Relaxed surfaces of Zn3MgS4 (P-43m)

Miller indices refer to the conventional cell with roughly a = 5.4 Å. A slab's termination, or an adsorbate's site, needn't be the most stable one. Unless it was free, the lattice is the bulk crystal's, which may come from another functional.

A (110) slab (3 Mg, 12 S and 9 Zn atoms), relaxed in r2SCAN+rVV10 with the first 8 atoms held:
24
Lattice="5.439 0 0 0 7.692 0 0 0 23.9835" pbc="T T F"
S 1.394 3.846 11.006
S 1.394 0 11.103
Zn 2.72 1.923 11.054
Zn 2.72 5.769 11.054
Zn 0 0 12.977
S 4.045 1.874 12.977
Mg 0 3.846 12.977
S 4.045 5.817 12.977
S 1.419 0 7.05
S 1.287 3.846 7.11
Zn 2.385 1.948 7.64
Zn 2.385 5.744 7.64
Mg 0.043 0 9.041
Zn 0.043 3.846 9.065
S 4.084 1.975 9.158
S 4.084 5.717 9.158
S 1.413 0 14.847
Zn 2.752 1.918 14.961
S 1.4 3.846 14.954
Zn 2.752 5.774 14.961
Zn 5.063 3.846 16.391
Mg 5.157 0 16.519
S 3.95 1.978 16.936
S 3.95 5.714 16.936

A (100) slab (3 Mg, 12 S and 9 Zn atoms), relaxed in r2SCAN+rVV10:
24
Lattice="5.439 0 0 0 5.439 0 0 0 30.6371" pbc="T T F"
Zn 2.72 0 8.209
S 4.163 1.54 8.427
S 1.276 3.899 8.427
Mg 0 0 9.846
Zn 2.72 2.72 9.878
S 1.397 1.378 11.271
S 4.042 4.061 11.271
Zn 2.72 0 12.611
Zn 0 2.72 12.584
S 4.049 1.4 13.924
S 1.39 4.039 13.924
Mg 0 0 15.319
Zn 2.72 2.72 15.319
S 1.4 1.39 16.713
S 4.039 4.049 16.713
Zn 0 2.72 18.026
Zn 2.72 0 18.053
S 4.061 1.397 19.366
S 1.378 4.042 19.366
Mg 0 0 20.791
Zn 2.72 2.72 20.759
S 1.54 1.276 22.21
S 3.899 4.163 22.21
Zn 0 2.72 22.428

A (210) slab (5 Mg, 20 S and 15 Zn atoms), relaxed in r2SCAN+rVV10 with the first 18 atoms held:
40
Lattice="5.439 0 0 0 12.1621 0 0 0 27.6983" pbc="T T F"
S 4.045 4.303 11.432
S 1.394 10.353 11.371
Zn 2.72 0 12.025
Zn 0 6.081 12.025
S 4.045 7.859 12.618
S 1.394 1.809 12.679
Zn 2.72 3.649 13.241
Mg 0 9.73 13.241
S 1.394 5.488 13.803
S 4.045 11.6 13.864
Zn 0 1.216 14.457
Zn 2.72 7.297 14.457
S 4.045 2.995 15.05
S 1.394 9.106 15.111
Mg 0 4.865 15.673
Zn 2.72 10.946 15.673
S 1.394 0.623 16.236
S 4.045 6.735 16.297
S 1.148 11.672 7.727
Zn 2.639 10.224 8.236
Zn 2.291 1.152 8.838
S 1.338 3.153 8.839
S 4.154 8.942 8.995
Zn 5.366 10.827 9.614
Zn 2.334 4.806 10.015
S 4.038 0.543 10.178
S 1.227 6.731 10.15
Mg 0.005 2.464 10.745
Zn 2.701 8.367 10.802
Zn 0.132 8.476 16.817
Zn 2.719 2.397 16.937
S 4.027 10.179 17.526
S 1.101 4.014 17.636
Mg 5.138 0.1 17.879
Mg 3.681 7.804 18.629
Zn 1.802 5.762 18.827
S 1.121 7.91 18.836
S 3.774 1.772 18.885
Zn 4.606 3.854 18.953
S 3.752 5.655 19.957

A (331) slab (9 Mg, 36 S and 27 Zn atoms), relaxed in r2SCAN+rVV10 with the first 24 atoms held:
72
Lattice="7.692 0 0 3.846 16.7643 0 0 0 24.6537" pbc="T T F"
S 1.971 7.466 10.935
S 5.72 7.466 10.935
S 7.692 15.926 10.903
S 3.846 15.904 10.998
Zn 1.923 0.441 11.255
Zn 5.769 0.441 11.255
Zn 3.846 8.823 11.255
Mg 7.692 8.823 11.255
S 7.692 4.434 12.246
S 3.846 4.456 12.151
S 5.72 12.76 12.183
S 9.663 12.76 12.183
Zn 1.923 5.735 12.503
Zn 5.769 5.735 12.503
Zn 3.846 14.117 12.503
Mg 7.692 14.117 12.503
S 1.874 1.29 13.43
S 5.817 1.29 13.43
S 3.846 9.75 13.399
S 7.692 9.728 13.493
Mg 3.846 2.647 13.75
Zn 7.692 2.647 13.75
Zn 5.769 11.029 13.75
Zn 9.615 11.029 13.75
S 7.692 0.164 7.139
S 5.817 8.375 7.1
S 9.567 8.375 7.1
S 3.846 0.001 7.154
Mg 3.846 9.413 7.774
Zn 1.955 0.906 7.923
Zn 5.737 0.906 7.923
Zn 7.692 9.253 7.88
S 3.846 5.287 8.317
S 7.692 5.357 8.31
S 5.807 13.637 8.35
S 9.577 13.637 8.35
Zn 1.932 6.537 8.503
Zn 5.76 6.537 8.503
Zn 7.692 14.897 8.553
Mg 3.846 14.964 8.577
S 7.692 10.666 9.731
S 1.981 2.234 9.816
S 5.711 2.234 9.816
Zn 3.846 3.642 9.814
Mg 7.692 3.619 9.839
S 3.846 10.659 9.838
Zn 5.772 11.979 9.822
Zn 9.612 11.979 9.822
S 1.876 6.651 14.718
S 5.816 6.651 14.718
S 3.846 15.12 14.685
S 7.692 15.053 14.783
Mg 3.846 7.999 15.048
Zn 7.692 8 15.045
Zn 5.769 16.383 15.03
Zn 9.615 16.383 15.03
Zn 1.923 4.714 15.757
Zn 5.769 4.714 15.757
Mg 3.846 13.084 15.773
Zn 7.692 13.074 15.766
S 7.692 3.566 16.063
S 5.831 11.851 16.094
S 9.553 11.851 16.094
S 3.846 3.553 16.156
Zn 3.846 1.401 17.023
Mg 7.692 1.409 17.084
Zn 5.802 9.781 17.061
Zn 9.582 9.781 17.061
S 1.991 0.225 17.309
S 5.701 0.225 17.309
S 7.692 8.622 17.323
S 3.846 8.746 17.392

A (110) slab (6 Mg, 24 S and 18 Zn atoms), relaxed in r2SCAN+rVV10:
48
Lattice="7.692 0 0 0 10.8781 0 0 0 25.955" pbc="T T F"
S 0 9.407 7.061
S 3.846 9.578 7.093
Zn 1.964 8.544 7.664
Zn 5.728 8.544 7.664
Mg 0 0.115 8.943
Zn 3.846 0.174 8.947
S 1.965 1.47 9.01
S 5.727 1.47 9.01
S 1.963 6.717 9.098
S 5.729 6.717 9.098
Mg 0 5.426 9.446
Zn 3.846 5.608 9.668
S 3.846 9.414 10.868
Zn 1.914 2.525 10.987
Zn 5.778 2.525 10.987
S 0 9.464 10.979
S 3.846 3.919 11.116
Zn 1.912 8.151 11.104
Zn 5.78 8.151 11.104
S 0 3.898 11.212
Zn 0 10.788 12.899
Mg 3.846 10.765 12.853
S 1.881 1.302 13.001
S 5.811 1.302 13.001
S 1.881 6.741 12.954
S 5.811 6.741 12.954
Zn 0 5.349 13.056
Mg 3.846 5.326 13.102
S 0 9.337 14.743
S 3.846 9.358 14.839
Zn 1.912 2.712 14.851
Zn 5.78 2.712 14.851
S 0 4.025 14.976
Zn 1.914 7.964 14.968
Zn 5.778 7.964 14.968
S 3.846 3.975 15.087
Zn 3.846 0.169 16.287
Mg 0 10.865 16.509
S 1.963 1.278 16.857
S 5.729 1.278 16.857
S 1.965 6.909 16.945
S 5.727 6.909 16.945
Mg 0 5.554 17.012
Zn 3.846 5.613 17.008
Zn 1.964 3.105 18.29
Zn 5.728 3.105 18.29
S 0 3.968 18.894
S 3.846 4.139 18.862
